Relaxed structures: Pnma NiGe(011) on Fm-3m Au(111)

3 cells of NiGe(011) on 15 of Au(111), with [11-1] along [01-1]; the film is strained by +2.0% and +0.6% in the plane and −1.4% along its normal. The learned potential PET-MAD placed the film on the substrate, for up to three pairs of terminations. DFT then relaxed up to 6 Å on each side of the interface, with the rest of the substrate held and the rest of the film rigid, and the same atoms of each slab alone.

The interface (75 Au, 48 Ge and 48 Ni atoms), relaxed in r2SCAN+rVV10:
171
Lattice="-4.361 -7.5535 0 10.1757 -7.5535 0 0 0 35.84" pbc="T T F"
Au 5.816 -13.431 6.984
Au 1.455 -10.913 6.984
Au 4.363 -10.913 6.984
Au 7.27 -10.913 6.984
Au -2.906 -8.396 6.984
Au 0.002 -8.396 6.984
Au 2.909 -8.396 6.984
Au 5.816 -8.396 6.984
Au 8.724 -8.396 6.984
Au -1.452 -5.878 6.984
Au 1.455 -5.878 6.984
Au 4.362 -5.878 6.984
Au 7.27 -5.878 6.984
Au 0.001 -3.36 6.984
Au 2.909 -3.36 6.984
Au 4.361 -12.593 9.411
Au 0 -10.075 9.411
Au 2.908 -10.075 9.411
Au 5.815 -10.075 9.411
Au -1.454 -7.558 9.411
Au 1.454 -7.558 9.411
Au 4.361 -7.558 9.411
Au 7.269 -7.558 9.411
Au -2.907 -5.04 9.411
Au 0 -5.04 9.411
Au 2.908 -5.04 9.411
Au 5.815 -5.04 9.411
Au -1.454 -2.522 9.411
Au 1.454 -2.522 9.411
Au 0 -0.004 9.411
Au 2.907 -11.75 11.783
Au 5.815 -11.75 11.783
Au -1.454 -9.232 11.783
Au 1.454 -9.232 11.783
Au 4.361 -9.232 11.783
Au 7.268 -9.232 11.783
Au -2.907 -6.714 11.783
Au 0 -6.714 11.783
Au 2.907 -6.714 11.783
Au 5.815 -6.714 11.783
Au 8.722 -6.714 11.783
Au -1.454 -4.196 11.783
Au 1.454 -4.196 11.783
Au 4.361 -4.196 11.783
Au 0 -1.679 11.783
Au 5.84 -13.461 14.061
Au 1.522 -10.915 14.113
Au 7.258 -10.865 14.117
Au -0.041 -8.389 14.074
Au 2.917 -8.411 14.129
Au 7.223 -5.933 14.074
Au -0.017 -3.356 14.137
Au 2.942 -3.402 14.097
Au 4.375 -10.845 14.171
Au -2.915 -8.364 14.192
Au 5.847 -8.4 14.246
Au 8.738 -8.356 14.231
Au -1.4 -5.874 14.169
Au 4.328 -5.902 14.189
Au 1.457 -5.798 14.186
Au 4.322 -12.697 16.253
Au 1.35 -7.577 16.313
Au 7.202 -12.579 16.357
Au 0.074 -10.12 16.379
Au 5.829 -4.977 16.429
Au 1.556 -2.596 16.377
Au 4.275 -7.651 16.521
Au -1.443 -2.552 16.477
Au 5.696 -10.056 16.723
Au -1.521 -7.408 16.653
Au 5.855 -15.007 16.88
Au 7.383 -7.692 16.855
Au 0.05 -5.047 16.901
Au 2.946 -4.956 16.878
Au 2.827 -10.085 17.131
Ge 7.602 -11.436 18.514
Ge -0.591 -8.965 18.479
Ge 2.35 -6.964 18.505
Ge 5.709 -6.485 18.454
Ge 0.309 -1.958 18.472
Ge 4.218 -11.966 18.581
Ni 0.062 -6.808 19.127
Ni 6.119 -13.185 19.172
Ni 1.965 -11.892 19.22
Ni 8.257 -9.327 19.212
Ni 4.188 -8.151 19.245
Ni 2.235 -3.094 19.162
Ni 1.601 -9.07 19.417
Ni -2.514 -7.899 19.382
Ni 7.887 -6.573 19.436
Ni -0.36 -4.044 19.435
Ni 5.736 -10.412 19.529
Ni 3.82 -5.391 19.494
Ge 0.119 -10.831 20.223
Ge 9.789 -7.634 20.241
Ge -1.807 -5.821 20.194
Ge 1.543 -5.108 20.226
Ge 3.464 -10.149 20.284
Ge 6.419 -8.312 20.263
Ge 0.746 -7.699 21.233
Ge 2.166 -1.94 21.232
Ge 2.696 -12.761 21.274
Ge 6.056 -12.052 21.275
Ge 4.116 -6.993 21.298
Ge -1.182 -2.671 21.272
Ni 4.608 -13.79 22.082
Ni 6.765 -9.956 22.068
Ni 2.654 -8.732 22.08
Ni -1.472 -7.425 22.051
Ni 4.827 -4.901 22.053
Ni 0.737 -3.704 22.062
Ni 4.154 -11.046 22.389
Ni 0.005 -9.735 22.366
Ni 6.315 -7.231 22.397
Ni 2.207 -5.993 22.363
Ni -1.921 -4.722 22.355
Ni 0.277 -0.968 22.376
Ge 1.924 -10.786 23.176
Ge 4.857 -8.962 23.187
Ge 8.232 -8.282 23.183
Ge -3.371 -6.444 23.184
Ge -0.005 -5.753 23.174
Ge 2.921 -3.915 23.176
Ge 4.497 -12.663 24.167
Ge 7.428 -10.834 24.166
Ge -0.81 -8.316 24.166
Ge 2.558 -7.627 24.167
Ge 5.49 -5.798 24.166
Ge 0.62 -2.591 24.167
Ni 5.214 -10.595 24.974
Ni 1.104 -9.343 24.972
Ni -3.023 -8.077 24.974
Ni 7.403 -6.825 24.972
Ni 3.276 -5.559 24.974
Ni -0.835 -4.308 24.972
Ni 6.675 -12.856 25.294
Ni 2.602 -11.697 25.296
Ni 8.902 -9.179 25.296
Ni 4.737 -7.821 25.294
Ni 0.664 -6.661 25.296
Ni 2.799 -2.785 25.294
Ge 5.244 -14.63 26.012
Ge 3.306 -9.595 26.012
Ge 6.664 -8.878 26.008
Ge -1.574 -6.36 26.008
Ge 1.368 -4.559 26.012
Ge 4.725 -3.842 26.008
Ge 5.979 -11.401 27.162
Ge -2.259 -8.883 27.162
Ge 1.114 -8.216 27.158
Ge 4.041 -6.366 27.162
Ge 7.414 -5.698 27.158
Ge -0.824 -3.18 27.158
Ni 3.715 -11.112 27.799
Ni -0.339 -10 27.803
Ni 5.96 -7.482 27.803
Ni 1.777 -6.076 27.799
Ni -2.277 -4.964 27.803
Ni -0.161 -1.04 27.799
Ni 5.33 -13.489 28.025
Ni 7.49 -9.64 28.031
Ni 3.392 -8.454 28.025
Ni -0.748 -7.122 28.031
Ni 5.551 -4.604 28.031
Ni 1.454 -3.418 28.025
Ge 5.275 -9.517 28.848
Ge -2.963 -7 28.848
Ge 3.337 -4.482 28.848
Ge 1.858 -10.083 28.854
Ge 8.158 -7.565 28.854
Ge -0.08 -5.047 28.854

The strained slab of Pnma NiGe(011) alone (48 Ge and 48 Ni atoms), relaxed in r2SCAN+rVV10:
96
Lattice="-4.361 -7.5535 0 10.1757 -7.5535 0 0 0 24" pbc="T T F"
Ge 4.066 -12.127 6.742
Ge 7.483 -11.558 6.75
Ge -0.754 -9.04 6.75
Ge 2.128 -7.091 6.742
Ge 5.545 -6.522 6.75
Ge 0.189 -2.056 6.742
Ni 1.866 -12.016 7.648
Ni 8.166 -9.499 7.648
Ni -0.072 -6.98 7.648
Ni 5.946 -13.172 7.656
Ni 4.008 -8.136 7.656
Ni 2.07 -3.1 7.656
Ni 5.647 -10.527 7.87
Ni 1.466 -9.117 7.86
Ni -2.591 -8.009 7.87
Ni 7.765 -6.6 7.86
Ni 3.709 -5.491 7.87
Ni -0.473 -4.082 7.86
Ge 3.383 -10.24 8.488
Ge 6.304 -8.382 8.49
Ge 9.683 -7.722 8.489
Ge -1.933 -5.864 8.49
Ge 1.445 -5.204 8.489
Ge 4.366 -3.346 8.49
Ge 2.701 -12.767 9.657
Ge 6.05 -12.042 9.657
Ge 0.763 -7.731 9.657
Ge 4.112 -7.006 9.656
Ge -1.176 -2.696 9.657
Ge 2.173 -1.97 9.657
Ni 4.618 -13.818 10.389
Ni 6.758 -9.95 10.383
Ni 2.68 -8.782 10.389
Ni -1.479 -7.433 10.383
Ni 4.82 -4.915 10.383
Ni 0.741 -3.746 10.389
Ni 4.146 -11.042 10.683
Ni 0.017 -9.78 10.681
Ni 6.316 -7.261 10.681
Ni 2.207 -6.006 10.684
Ni -1.921 -4.744 10.681
Ni 0.269 -0.97 10.683
Ge 1.932 -10.806 11.501
Ge 4.862 -8.976 11.507
Ge 8.231 -8.289 11.501
Ge -3.376 -6.458 11.507
Ge -0.006 -5.771 11.501
Ge 2.924 -3.94 11.507
Ge 4.509 -12.677 12.488
Ge 7.44 -10.848 12.488
Ge -0.797 -8.33 12.488
Ge 2.571 -7.641 12.488
Ge 5.502 -5.812 12.488
Ge 0.633 -2.605 12.488
Ni 5.227 -10.609 13.295
Ni 1.116 -9.357 13.293
Ni -3.011 -8.091 13.295
Ni 7.415 -6.839 13.293
Ni 3.288 -5.573 13.295
Ni -0.822 -4.322 13.293
Ni 6.688 -12.87 13.616
Ni 2.615 -11.711 13.617
Ni 8.914 -9.193 13.617
Ni 4.749 -7.835 13.616
Ni 0.676 -6.675 13.617
Ni 2.811 -2.799 13.616
Ge 5.257 -14.645 14.334
Ge 3.318 -9.609 14.334
Ge 6.676 -8.892 14.33
Ge -1.562 -6.374 14.33
Ge 1.38 -4.573 14.334
Ge 4.738 -3.856 14.33
Ge 5.991 -11.415 15.483
Ge -2.246 -8.897 15.483
Ge 1.127 -8.23 15.479
Ge 4.053 -6.38 15.483
Ge 7.426 -5.712 15.479
Ge -0.811 -3.194 15.479
Ni 3.728 -11.126 16.12
Ni -0.327 -10.014 16.125
Ni 5.972 -7.496 16.125
Ni 1.79 -6.09 16.12
Ni -2.265 -4.979 16.125
Ni -0.149 -1.054 16.12
Ni 5.343 -13.503 16.347
Ni 3.405 -8.467 16.347
Ni 1.466 -3.432 16.347
Ni 7.502 -9.654 16.353
Ni -0.735 -7.136 16.353
Ni 5.564 -4.618 16.353
Ge 1.871 -10.097 17.176
Ge 5.287 -9.531 17.17
Ge 8.17 -7.579 17.176
Ge -2.95 -7.014 17.17
Ge -0.067 -5.061 17.176
Ge 3.349 -4.496 17.17
